Relaxed structures: LuSn on amorphous ZrO2

The learned potential PET-MAD made the oxide and the electrode by melting and quenching. DFT then relaxed the atoms toward forces of 0.1 eV/Å.

A periodic stack of oxide and electrode (Lu22O84Sn21Zr42), relaxed in r2SCAN:
169
Lattice="10.5 0 0 0 10.5 0 0 0 25.4781" pbc="T T T"
Zr 3.582 2.612 0.11
Zr 1.238 5.87 0.251
Zr 9.534 9.252 0.841
Zr 10.183 2.338 0.893
O 8.167 7.497 0.912
O 0.399 0.369 1.19
O 3.375 0.524 1.216
Zr 6.916 0.992 1.165
O 0.57 4.198 1.194
O 0.388 7.648 1.196
O 5.44 2.684 1.277
O 5.05 8.116 1.321
O 8.164 2.802 1.525
Zr 6.856 4.386 1.842
O 5.093 5.636 1.869
O 7.821 9.743 1.929
O 2.9 2.961 2.061
O 2.25 5.958 2.17
Zr 6.985 7.92 2.478
O 2.66 8.732 2.453
Zr 1.887 0.084 2.563
O 7.745 5.924 2.866
Zr 3.918 7.084 2.894
O 0.199 2.36 3.019
O 6.016 0.886 3.077
Zr 1.495 4.059 3.189
Zr 0.96 7.442 3.232
Zr 4.53 2.452 3.263
O 0.277 9.435 3.415
O 0.08 5.579 3.558
O 6.098 3.763 3.719
O 3.03 1.017 4.013
O 5.516 7.545 3.953
O 8.684 0.647 4.134
O 3.341 3.984 4.307
O 8.024 8.165 4.302
O 2.565 7.046 4.484
Zr 8.857 6.091 4.597
O 8.665 4.103 4.827
Zr 9.696 2.334 4.925
Zr 6.843 0.669 5.006
O 10.457 7.53 5.23
Zr 9.579 9.467 5.166
O 5.103 1.961 5.346
O 1.03 3.345 5.258
O 5.373 9.774 5.538
Zr 6.578 3.912 5.737
O 7.04 5.968 5.717
Zr 3.731 0.331 5.784
O 2.174 9.567 5.894
O 7.692 2.187 6.003
Zr 6.175 7.87 5.98
O 10.332 0.707 6.071
Zr 2.896 3.628 6.224
Zr 2.057 7.564 6.449
O 7.822 9.749 6.357
O 4.303 7.358 6.487
O 4.809 4.313 6.753
O 2.271 5.391 7.077
O 2.983 1.645 7.215
Lu 1.172 0.228 7.598
Lu 4.321 5.963 8.096
Sn 8.287 4.485 8.518
Lu 8.303 10.135 8.462
Lu 0.843 4.942 8.711
Sn 10.483 7.978 8.773
Sn 6.774 7.481 8.952
Sn 2.934 8.701 9.26
Lu 3.521 1.607 9.465
Sn 0.03 2.061 9.603
Sn 6.619 1.77 9.726
Sn 3.28 4.362 10.541
Lu 6.314 4.879 10.76
Lu 5.348 9.396 10.94
Lu 0.705 10.125 11.135
Sn 9.474 4.826 11.197
Lu 8.547 7.728 11.324
Lu 1.614 6.727 11.454
Sn 8.133 0.163 11.789
Lu 1.141 3.018 12.374
Sn 3.268 0.479 12.51
Lu 5.969 2.088 12.747
Sn 5.962 7.159 12.896
Lu 4.013 4.93 13.436
Sn 10.445 8.29 13.547
Lu 7.833 4.871 13.77
Sn 8.993 2.041 13.969
Lu 3.224 8.185 14.393
Sn 1.195 5.728 14.509
Lu 1.049 0.355 14.582
Lu 7.612 9.031 14.727
Sn 4.845 0.224 15.051
Sn 2.24 3.004 15.283
Sn 5.239 3.297 15.537
Sn 5.512 6.619 15.773
Sn 8.486 6.103 16.379
Sn 9.284 0.448 16.608
Lu 10.056 3.484 16.702
Lu 0.308 8.066 16.678
Lu 2.929 5.299 17.212
Lu 6.506 1.51 17.519
Lu 2.807 1.079 17.558
Sn 3.187 8.425 17.591
O 4.702 1.188 18.747
O 6.484 3.36 18.672
O 4.557 5.21 18.788
Zr 6.501 6.385 18.804
O 10.4 7.755 18.836
O 2.767 2.943 18.878
O 10.027 3.534 18.955
O 7.093 8.267 19.043
Zr 9.982 5.825 19.108
O 1.709 5.45 19.156
O 1.905 0.424 19.447
O 7.512 1.236 19.565
Zr 4.72 3.181 19.748
O 8.029 5.386 19.787
Zr 0.942 9.185 19.861
Zr 8.027 3.291 20.04
Zr 3.41 6.446 20.108
Zr 1.383 3.633 20.229
Zr 7.486 9.856 20.155
Zr 3.833 10.388 20.247
O 9.479 9.741 20.473
O 5.402 6.763 20.615
O 2.863 8.487 20.559
O 3.356 4.369 20.971
O 0.055 5.049 21.11
O 5.615 9.578 21.145
O 6.261 3.685 21.216
O 4.617 1.543 21.337
O 8.873 2.901 21.909
O 0.618 8.278 21.895
O 2.51 10.44 21.93
O 1.514 2.953 22.241
O 3.075 6.649 22.179
O 7.777 7.853 22.288
O 7.656 0.041 22.39
Zr 5.761 7.696 22.384
Zr 9.398 9.13 22.473
Zr 2.45 8.486 22.829
Zr 5.441 0.612 22.954
Zr 10.021 4.536 23.04
Zr 3.117 4.714 23.006
O 8.057 5.247 23.037
O 10.327 0.409 23.077
Zr 6.358 4.087 23.196
O 5.072 5.705 23.226
O 4.492 9.153 23.304
Zr 1.739 1.114 23.393
Zr 8.661 1.55 23.46
O 4.436 3.319 23.708
O 1.34 5.308 23.696
O 6.71 2.118 23.769
O 3.778 0.992 24.158
O 9.713 3.019 24.423
O 6.191 7.541 24.42
O 9.338 8.594 24.423
O 1.99 9.695 24.414
Zr 8.134 6.826 24.485
O 9.83 5.798 24.804
O 3.171 7.468 24.928
O 1.654 2.238 25.113
O 5.821 0.015 25.286
O 3.253 4.808 25.288
O 6.699 5.037 25.338
Zr 4.842 6.29 25.397
Zr 3.934 9.53 25.43
O 8.696 0.746 25.456

A periodic stack of oxide and electrode (Lu22O84Sn21Zr42), relaxed in r2SCAN:
169
Lattice="10.5 0 0 0 10.5 0 0 0 26.0019" pbc="T T T"
O 8.484 6.94 0.123
O 5.72 7.077 0.095
O 8.153 9.532 0.261
Zr 1.888 3.317 0.351
O 2.566 1.377 0.705
Zr 9.006 3.237 0.724
O 5.251 1.357 1.114
Zr 6.856 5.798 1.124
O 3.14 6.851 1.099
O 0.123 2.175 1.272
O 0.235 4.618 1.255
Zr 1.96 8.671 1.376
O 7.994 1.534 1.701
O 0.136 7.098 1.681
Zr 9.081 8.489 1.711
O 0.273 9.762 1.946
O 3.089 3.718 1.958
O 8.295 4.596 2.189
O 3.285 10.019 2.299
Zr 3.731 1.687 2.454
O 5.574 5.134 2.525
O 7.595 7.279 2.553
Zr 10.267 0.982 2.935
Zr 3.51 5.729 2.861
Zr 10.198 5.555 3.082
O 2.347 7.858 3.307
O 8.471 9.767 3.28
O 1.675 1.576 3.398
O 5.826 9.764 3.351
Zr 7.096 0.9 3.625
O 5.831 2.564 3.635
O 1.537 5.426 3.796
O 4.748 7.139 3.793
Zr 7.031 4.385 4.03
O 8.793 2.131 4.094
Zr 3.923 9.127 4.054
O 9.919 7.273 4.201
Zr 6.904 8.224 4.232
O 3.933 1.073 4.52
O 3.707 4.5 4.709
O 9.054 4.809 4.699
O 0.074 0.314 4.958
O 6.958 6.194 5.112
Zr 1.306 7.605 5.106
Zr 1.971 1.115 5.346
O 2.398 9.532 5.353
Zr 4.936 2.905 5.543
O 7.167 0.228 5.568
O 0.686 3.022 5.58
O 5.29 8.484 5.675
O 7.032 3.264 5.902
Zr 2.021 4.571 5.948
Zr 4.931 6.169 5.905
O 2.906 6.651 5.942
Zr 9.224 3.1 5.998
O 8.024 8.36 5.957
O 0.474 5.913 6.185
Zr 9.016 6.49 6.23
Zr 9.216 10.042 6.256
O 2.967 2.587 6.514
O 0.104 8.462 6.549
O 4.831 4.342 7.118
O 9.139 1.453 7.17
Lu 6.153 9.597 7.228
O 8.742 4.705 7.412
Lu 6.766 3.994 8.037
Lu 0.882 8.312 8.543
Lu 3.387 2.962 8.611
Sn 5.959 6.838 8.908
Sn 1.57 5.32 9.004
Sn 8.464 8.572 9.074
Lu 9.039 0.949 9.212
Sn 3.708 9.363 9.207
Sn 5.872 1.39 9.488
Lu 9.174 5.724 9.746
Sn 1.444 0.604 9.967
Sn 8.025 3.312 10.861
Lu 6.216 9.062 11.173
Sn 2.927 4.225 11.321
Lu 2.981 7.343 11.329
Lu 5.751 5.173 11.475
Lu 3.833 1.31 11.77
Lu 10.065 9.134 11.845
Lu 0.379 2.657 12.004
Sn 8.12 0.845 12.293
Sn 0.269 6.14 12.411
Sn 7.869 6.965 12.748
Sn 3.897 9.287 13.546
Lu 7.939 3.895 13.925
Sn 4.906 3.321 13.976
Lu 2.212 4.782 14.228
Lu 6.16 0.498 14.467
Lu 5.289 6.666 14.451
Sn 10.029 0.056 14.596
Lu 2.496 1.182 14.976
Lu 1.4 8.157 15.029
Sn -0.001 2.945 15.205
Sn 9.615 6.168 15.379
Sn 8.063 1.501 16.498
Lu 8.225 8.779 16.611
Sn 4.788 2.105 16.717
Sn 3.126 6.333 16.736
Lu 4.322 9.344 16.942
Sn 6.005 6.664 17.345
Sn 1.355 10.181 17.471
Lu 2.07 3.57 17.584
Lu 7.039 3.893 18.101
O 8.313 8.622 18.743
O 0.85 4.754 18.872
O 4.693 9.446 18.993
O 3.188 3.92 19.366
Zr 10.271 8.377 19.417
O 8.501 3.75 19.717
O 5.91 3.556 19.831
Zr 2.595 5.89 19.842
Zr 6.465 8.643 19.805
O 1.862 7.845 20.018
Zr 3.045 9.504 20.372
Zr 10.343 4.316 20.496
O 9.769 6.572 20.483
O 10.057 9.896 20.546
Zr 4.17 2.743 20.606
O 2.966 1.073 20.677
O 4.121 6.056 21.11
O 6.968 7.116 21.1
O 7.205 10.077 21.05
Zr 7.28 3.268 21.328
O 4.776 9.121 21.439
O 0.483 2.679 21.544
O 1.495 5.247 21.495
O 5.734 1.758 21.635
Zr 8.954 10.374 22.137
O 1.906 9.7 22.194
O 8.362 1.863 22.296
O 3.322 3.269 22.343
O 9.004 4.453 22.265
Zr 8.931 6.582 22.342
Zr 5.547 6.474 22.434
Zr 1.89 1.357 22.51
Zr 5.667 0.024 22.643
O 6.213 4.41 22.625
O 9.59 8.503 22.819
O 0.046 0.738 23.305
Zr 2.372 4.884 23.311
O 3.677 0.634 23.486
Zr 9.773 2.802 23.547
O 2.565 7.105 23.503
Zr 1.024 8.379 23.544
O 0.088 6.379 23.617
O 7.394 6.716 23.637
O 7.404 9.928 23.63
O 5.211 8.039 23.758
O 1.304 2.973 24.055
O 4.352 5.448 24.051
O 5.881 1.629 24.434
Zr 5.439 3.63 24.474
Zr 7.028 8.264 24.932
O 9.586 4.286 25.045
O 8.596 1.953 25.114
O 3.722 3.078 25.243
Zr 3.844 7.283 25.158
O 1.878 5.212 25.322
Zr 4.039 0.638 25.473
O 0.71 8.159 25.53
O 5.665 9.827 25.549
O 3.061 9.165 25.617
Zr 0.001 6.108 25.714
O 6.753 4.145 25.902
Zr 7.097 0.788 25.963

A periodic stack of oxide and electrode (Lu22O84Sn21Zr42), relaxed in r2SCAN:
169
Lattice="10.5 0 0 0 10.5 0 0 0 25.5889" pbc="T T T"
O 2.637 2.283 0.117
O 5.375 5.401 0.05
Zr 7.292 9.548 0.093
Zr 7.266 2.223 0.23
O 9.06 3.474 0.17
Zr 3.597 4.225 0.188
O 1.359 8.324 0.414
O 5.142 2.594 0.465
O 0.552 0.914 0.769
O 9.285 8.865 0.811
O 8.392 0.673 0.922
O 2.583 5.806 0.981
O 7.754 5.944 1.168
O 5.853 0.364 1.267
Zr 5.601 6.949 1.327
O 3.11 10.49 1.404
O 0.847 3.477 1.689
O 10.386 5.978 1.666
O 4.216 8.306 1.835
O 6.961 8.414 1.963
O 7.237 3.159 2.061
Zr 2.136 1.833 2.177
Zr 2.078 8.8 2.24
O 3.481 3.674 2.318
Zr 9.21 4.067 2.256
Zr 8.88 7.344 2.349
Zr 9.72 0.153 2.392
Zr 1.82 5.078 2.834
Zr 5.426 2.673 2.948
Zr 4.992 9.939 2.967
O 1.298 0.171 3.126
O 5.49 6.128 3.075
O 10.419 8.666 3.12
O 9.596 2.151 3.177
O 2.087 7.063 3.3
O 3.875 1.245 3.373
O 8.289 5.458 3.509
O 6.284 0.966 3.821
O 0.06 4.513 4.043
O 3.328 9.257 4.106
O 8.715 10.276 4.163
O 1.85 2.472 4.349
O 8.41 7.583 4.549
O 5.76 3.64 4.558
O 5.983 8.99 4.598
Zr 6.302 6.924 4.658
O 2.656 5.12 4.762
Zr 2.305 0.341 5.041
Zr 10.385 2.529 5.078
Zr 9.286 5.687 5.306
Zr 2.553 7.287 5.296
Zr 10.036 8.975 5.302
O 0.3 6.98 5.413
Zr 7.138 10.457 5.36
O 0.258 0.601 5.55
O 8.752 3.602 5.776
O 4.558 6.966 5.78
O 1.596 9.058 5.887
Zr 2.867 3.616 6.057
O 6.983 5.723 6.165
Zr 6.766 3.588 6.276
O 3.362 1.496 6.358
O 6.558 1.537 6.591
O 8.457 9.384 6.64
O 1.004 3.216 6.763
O 4.737 3.911 6.927
Lu 5.089 6.004 7.631
Lu 4.824 1.472 7.851
Sn 2.057 6.253 8.221
Sn 9.52 6.161 8.501
Lu 7.973 8.984 8.664
Lu 0.89 3.304 8.878
Sn 4.785 9.035 8.884
Sn 9.307 1.079 9.494
Sn 6.985 4.271 9.567
Sn 3.982 3.395 9.994
Lu 0.814 8.568 10.07
Lu 3.634 6.612 10.805
Sn 0.564 5.492 10.989
Lu 6.322 1.356 11.111
Sn 1.12 0.971 11.368
Sn 6.145 8.807 11.4
Lu 8.228 6.588 11.453
Lu 9.239 3.102 11.885
Lu 8.934 9.972 12.111
Lu 2.316 3.544 12.451
Lu 5.647 4.223 12.534
Lu 3.157 9.477 12.624
Lu 0.527 7.355 13.319
Sn 4.584 1.479 13.672
Sn 3.572 6.226 13.786
Lu 6.183 7.817 14.233
Sn 7.733 5.12 14.385
Lu 0.673 1.274 14.547
Lu 7.748 1.909 14.525
Sn 10.481 4.409 14.467
Sn 8.85 9.278 14.975
Sn 2.997 3.446 15.394
Sn 1.646 9.132 15.477
Sn 5.525 2.286 16.445
Lu 1.654 6.214 16.359
Lu 5.174 5.389 16.671
Sn 4.128 8.319 16.737
Sn 7.994 7.166 17.031
Lu 6.648 9.934 17.145
Lu 2.888 0.811 17.296
Sn 9.329 1.026 17.385
Sn 0.775 3.097 17.362
Lu 8.263 4.117 17.593
O 1.466 6.31 18.454
O 4.299 4.917 18.685
O 2.279 10.054 18.99
O 4.345 1.382 19.149
O 6.911 3.815 19.22
O 6.412 9.684 19.25
Zr 3.267 6.54 19.442
O 9.921 8.412 19.416
O 9.301 4.873 19.544
Zr 4.338 9.831 19.547
Zr 4.91 3.254 19.675
Zr 0.432 10.153 19.773
Zr 0.112 6.55 19.966
Zr 7.87 8.504 20.073
Zr 10.443 3.172 20.284
O 6.797 6.585 20.262
O 4.535 7.883 20.276
O 0.989 1.555 20.637
O 1.765 7.38 20.824
Zr 7.694 4.878 20.88
O 0.976 4.713 21.049
O 8.885 10.212 21.045
O 3.76 5.607 21.323
O 5.911 4.025 21.438
O 9.103 6.921 21.382
O 3.647 2.77 21.451
O 8.825 2.873 21.508
O 3.812 10.157 21.535
O 1.172 9.834 21.618
Zr 5.366 6.769 21.849
O 6.395 1.147 21.915
O 6.807 8.594 22.053
Zr 2.327 1.051 22.216
Zr 8.397 0.982 22.492
Zr 2.382 4.532 22.636
Zr 2.176 8.337 22.662
O 7.124 5.922 22.842
Zr 5.375 2.76 22.905
O 4.253 8.042 22.94
Zr 5.391 9.911 22.887
O 1.504 2.66 23.134
Zr 8.626 7.632 23.261
O 4.189 1.168 23.528
O 2.11 6.433 23.487
O 0.242 8.09 23.686
O 4.039 4.092 23.768
O 9.929 1.278 23.936
O 8.673 9.597 23.911
O 2.02 10.173 23.921
O 6.932 3.459 24.127
O 6.884 0.786 24.311
O 9.398 6.04 24.402
O 1.452 4.481 24.735
O 7.169 7.586 24.834
O 5.209 9.493 24.843
Zr 7.484 5.338 24.875
Zr 0.104 9.86 24.874
Zr 0.535 2.649 25.085
Zr 0.84 6.454 25.205
Zr 4.242 0.72 25.55

A periodic stack of oxide and electrode (Lu22O84Sn21Zr42), relaxed in r2SCAN:
169
Lattice="10.5 0 0 0 10.5 0 0 0 25.5282" pbc="T T T"
O 6.215 3.706 0.028
Zr 7.242 8.681 0.039
Zr 7.636 5.284 0.082
O 8.71 2.733 0.174
Zr 6.737 1.707 0.312
O 8.115 10.48 0.313
Zr 3.906 9.555 0.369
Zr 3.914 5.915 0.679
O 1.805 6.064 0.864
O 10.417 1.025 1.31
O 8.313 7.186 1.256
O 0.439 3.696 1.357
O 0.075 8.809 1.427
O 2.617 0.031 1.478
O 3.626 7.831 1.523
O 5.119 1.332 1.641
O 3.308 4.101 1.794
O 5.809 9.058 1.84
O 8.016 4.491 2.037
O 5.384 6.011 2.22
O 7.529 1.686 2.301
Zr 9.309 2.693 2.265
Zr 1.494 4.909 2.648
Zr 0.982 10.474 2.618
Zr 3.859 2.354 2.807
Zr 9.307 7.797 2.88
Zr 6.53 0.047 3.12
O 0.471 6.608 3.212
Zr 4.637 7.735 3.308
O 8.34 9.517 3.281
Zr 6.756 5.087 3.487
O 2.167 1.469 3.634
O 10.096 1.321 3.735
O 5.211 3.613 3.813
O 2.989 6.298 3.754
O 10.311 3.94 3.853
O 4.94 1.037 4.214
O 8.159 6.497 4.201
O 0.298 9.129 4.201
O 3.202 8.888 4.407
O 2.386 3.907 4.485
O 5.872 8.982 4.496
Zr 1.597 7.5 4.83
O 7.484 0.908 4.893
O 7.619 3.84 4.907
O 5.476 6.287 4.889
Zr 0.812 2.464 4.984
Zr 9.155 10.328 5.157
Zr 6.16 2.424 5.343
Zr 3.806 5.106 5.425
Zr 9.375 5.119 5.621
O 0.139 6.581 5.833
Zr 4.422 10.047 5.819
O 8.315 8.825 6.115
Zr 6.861 7.548 6.184
O 10.308 1.065 6.251
O 4.761 3.582 6.399
O 2.846 6.614 6.373
O 10.479 3.64 6.515
O 5.467 1.031 6.755
O 7.921 5.817 6.887
O 5.035 8.444 6.863
Sn 2.237 0.117 7.898
Lu 10.403 2.114 8.131
Lu 4.477 2.32 8.119
Lu 3.51 7.652 8.174
Lu 7.651 5.306 8.911
Sn 6.836 8.271 9.186
Sn 7.498 2.166 9.325
Sn 4.598 5.199 9.449
Sn 9.104 10.358 10.088
Sn 10.19 4.316 10.263
Sn 1.437 6.812 10.424
Sn 3.078 1.126 10.546
Sn 8.867 7.488 11.061
Lu 5.446 2.974 11.347
Lu 2.428 4.01 11.343
Lu 6.245 10.303 11.346
Sn 3.637 8.943 11.739
Lu 5.745 6.686 11.827
Lu 0.764 9.456 11.861
Lu 9.366 2.077 12.287
Sn 7.413 4.195 13.041
Lu 10.082 5.562 13.162
Sn 2.828 6.5 13.382
Lu 3.39 1.004 13.642
Lu 8.389 9.272 13.789
Sn 6.48 1.307 14.144
Sn 1.519 3.315 14.181
Lu 4.686 4.305 14.395
Lu 5.076 8.669 14.447
Sn 0.393 0.5 14.613
Sn 7.163 6.46 14.657
Sn 0.375 7.877 14.824
Sn 10.377 4.203 16.243
Sn 3.005 9.523 16.385
Lu 8.565 1.768 16.547
Lu 2.208 6.269 16.567
Sn 7.541 9.265 16.799
Lu 8.959 6.523 17.142
Lu 5.364 0.954 17.245
Lu 5.542 6.696 17.212
Lu 1.88 2.017 17.281
Sn 4.263 3.864 17.333
Lu 0.06 9.604 17.313
O 7.208 5.747 18.342
O 7.375 1.985 18.379
O 0.91 2.813 19.045
O 5.302 7.506 19.128
O 9.539 6.721 19.221
O 5.449 0.123 19.28
O 2.742 1.165 19.346
O 0.49 9.698 19.339
Zr 6.959 3.985 19.453
Zr 0.412 4.728 19.47
Zr 7.516 0.211 19.58
O 9.04 4.086 19.998
Zr 7.301 7.138 20.001
O 5.048 4.499 20.123
Zr 0.441 7.898 20.209
Zr 0.755 1.105 20.286
Zr 3.477 3.024 20.335
O 2.449 4.891 20.348
Zr 4.034 6.39 20.265
O 8.396 8.951 20.344
Zr 3.698 10.063 20.301
O 2.553 8.194 20.447
O 9.227 1.203 20.571
O 0.266 5.521 21.433
O 5.79 6.731 21.418
O 1.672 2.598 21.516
O 7.04 3.314 21.538
O 4.267 1.307 21.552
O 1.98 0.023 21.729
O 7.019 0.189 21.681
Zr 8.614 4.999 21.9
O 8.377 6.971 21.876
O 4.435 9.16 22.02
O 0.188 8.528 22.057
Zr 8.336 1.828 22.322
O 3.796 3.768 22.298
O 3.415 6.645 22.25
Zr 2.043 5.097 22.517
Zr 8.596 8.934 22.452
Zr 2.347 8.65 22.918
O 9.479 3.35 23.018
Zr 5.351 0.22 23.079
Zr 2.552 1.78 23.24
O 9.232 0.232 23.304
Zr 5.309 7.018 23.351
Zr 5.522 3.649 23.464
O 7.085 5.138 23.521
O 6.722 8.679 23.489
O 6.812 1.826 23.72
O 1.38 6.697 23.68
O 1.792 3.782 24.013
O 3.285 10.361 23.962
O 4.408 2.047 24.148
O 4.401 5.274 24.327
O 0.822 1.458 24.382
O 3.841 7.952 24.49
O 9.127 8.372 24.548
O 1.183 9.035 24.639
Zr 0 3.363 24.867
O 9.619 5.423 24.992
O 5.691 10.296 25.114
Zr 10.147 10.353 25.143
O 6.215 6.828 25.319
Zr 0.36 7.182 25.292

A periodic stack of oxide and electrode (Lu22O84Sn21Zr42), relaxed in r2SCAN:
169
Lattice="10.5 0 0 0 10.5 0 0 0 25.3443" pbc="T T T"
Zr 9.755 0.338 0.225
Zr 2.331 2.813 0.191
Zr 2.223 8.043 0.179
Zr 7.591 3 0.583
Zr 9.872 5.796 0.667
O 0.934 9.619 0.731
O 3.453 4.344 0.864
O 3.532 9.404 0.939
O 0.84 1.648 1.123
O 0.93 4.25 1.143
O 6.119 9.822 1.092
O 3.511 1.455 1.235
O 1.013 6.829 1.275
O 6.38 7.223 1.321
O 3.645 6.869 1.386
O 8.854 4.307 1.694
O 8.805 1.599 1.76
O 6.271 1.915 1.813
O 6.091 4.535 1.762
O 8.825 9.552 1.797
Zr 2.125 0.183 2.088
Zr 4.904 8.371 2.219
Zr 2.349 5.393 2.309
O 9.068 6.81 2.292
Zr 7.389 0.309 2.63
Zr 10.342 2.978 2.631
Zr 7.248 6.072 2.905
Zr 5.618 3.253 3.398
O 3.721 4.388 3.546
Zr 9.5 8.428 3.496
O 3.387 9.6 3.454
O 0.794 9.691 3.544
O 1.571 1.756 3.573
O 4.127 1.868 3.691
O 0.828 4.532 3.678
O 6.096 9.416 3.652
O 5.383 6.872 3.777
O 2.552 6.662 4.064
O 7.157 4.507 4.204
O 6.612 1.46 4.341
O 9.505 2.318 4.327
O 7.877 7.484 4.38
O 8.76 10.217 4.403
Zr 4.748 0.24 4.666
Zr 0.273 0.816 4.932
O 0.231 7.515 4.893
Zr 2.156 8.561 4.969
Zr 2.923 2.762 5.135
Zr 4.161 5.746 5.181
Zr 0.734 5.628 5.437
O 5.089 3.8 5.488
Zr 6.307 8.184 5.571
O 4.157 8.784 5.694
Zr 7.808 0.731 6.035
O 1.13 2.488 6.015
O 2.589 4.64 6.041
O 3.67 1.123 6.152
O 9.239 4.989 6.243
O 1.311 9.969 6.152
O 6.002 10.268 6.236
Zr 7.058 4.388 6.368
O 5.842 6.28 6.37
O 9.732 0.872 6.809
O 7.734 2.562 7
Lu 9.953 3.058 7.244
Lu 4.375 10.121 7.733
Sn 2.471 7.494 8.005
Lu 9.645 6.234 8.075
Lu 0.307 9.95 8.069
Lu 2.25 4.549 8.194
Sn 7.848 8.909 8.156
Lu 5.712 6.742 8.516
Sn 5.052 3.63 9.14
Lu 7.506 1.47 9.365
Sn 2.134 1.794 9.429
Sn 7.744 4.684 9.622
Sn 0.871 6.749 10.576
Lu 2.523 9.348 10.672
Sn 4.851 0.942 10.826
Lu 10.439 3.862 10.785
Lu 3.586 5.688 10.976
Lu 8.493 7.717 10.963
Sn 5.314 8.33 11.046
Sn 10.394 0.713 11.121
Lu 6.693 3.114 12.185
Sn 7.746 10.323 12.289
Lu 2.554 2.153 12.751
Sn 8.826 5.377 13.041
Sn 1.34 9.681 13.424
Sn 4.336 4.555 13.485
Lu 6.082 6.964 13.577
Lu 4.668 10.131 13.668
Lu 1.637 6.327 13.764
Lu 9.878 2.45 13.898
Sn 7.301 1.178 14.755
Lu 9.11 8.681 14.752
Lu 6.933 4.194 15.401
Sn 4.391 2.053 15.718
Sn 1.558 3.444 15.844
Sn 9.597 5.615 15.834
Sn 3.701 8.323 15.825
Lu 1.9 0.326 16.186
Sn 4.357 5.416 16.242
Sn 6.842 7.373 16.5
Sn 9.355 0.531 16.76
Lu 6.178 10.242 17.328
Lu 1.67 6.274 17.465
O 2.249 0.41 18.303
Zr 2.088 2.464 18.741
O 6.825 1.174 18.829
O 0.044 6.557 18.868
O 2.863 7.372 18.97
O 1.991 4.668 19.125
O 8.549 4.017 19.242
O 0.184 2.617 19.312
O 5.166 9.681 19.326
Zr 3.029 9.334 19.36
Zr 8.601 1.978 19.511
O 4.941 4.822 19.515
O 7.068 6.832 19.595
Zr 10.424 4.719 19.844
Zr 6.818 4.93 20.026
O 3.609 2.068 20.12
Zr 3.43 5.842 20.245
O 1.114 9.312 20.224
Zr 5.508 1.146 20.43
Zr 10.186 7.842 20.414
O 8.53 8.986 20.383
Zr 6.497 8.38 20.602
O 6.802 2.808 20.747
O 9.284 6.095 21.232
O 4.675 7.366 21.231
O 1.52 6.62 21.281
O 9.134 1.244 21.392
O 3.373 9.709 21.433
O 6.655 10.319 21.516
O 0.417 4.035 21.634
O 1.492 1.506 21.828
O 3.108 4.567 21.813
O 6.591 5.25 22.006
Zr 1.388 10.026 22.194
O 5.034 1.918 22.269
Zr 3.137 2.581 22.303
O 10.231 8.707 22.34
Zr 8.569 9.929 22.382
O 7.392 7.985 22.636
O 8.508 3.71 22.705
Zr 10.146 2.5 22.862
Zr 6.414 3.331 22.896
Zr 1.501 5.439 22.869
Zr 8.314 5.899 23.038
Zr 4.083 8.224 22.989
O 10.432 0.441 23.567
O 1.568 3.394 23.739
O 2.347 9.085 23.722
O 4.68 4.055 23.86
O 10.271 5.551 23.981
O 2.769 6.647 24.012
O 5.223 9.601 23.956
O 3.304 1.525 24.132
O 5.377 7.057 24.23
O 8.186 9.935 24.431
O 6.43 1.929 24.54
O 7.085 4.614 24.641
O 9.236 2.309 24.777
O 8.431 6.957 24.89
Zr 6.912 8.356 24.89
Zr 4.916 0.712 25.19
Zr 5.086 5.336 25.317
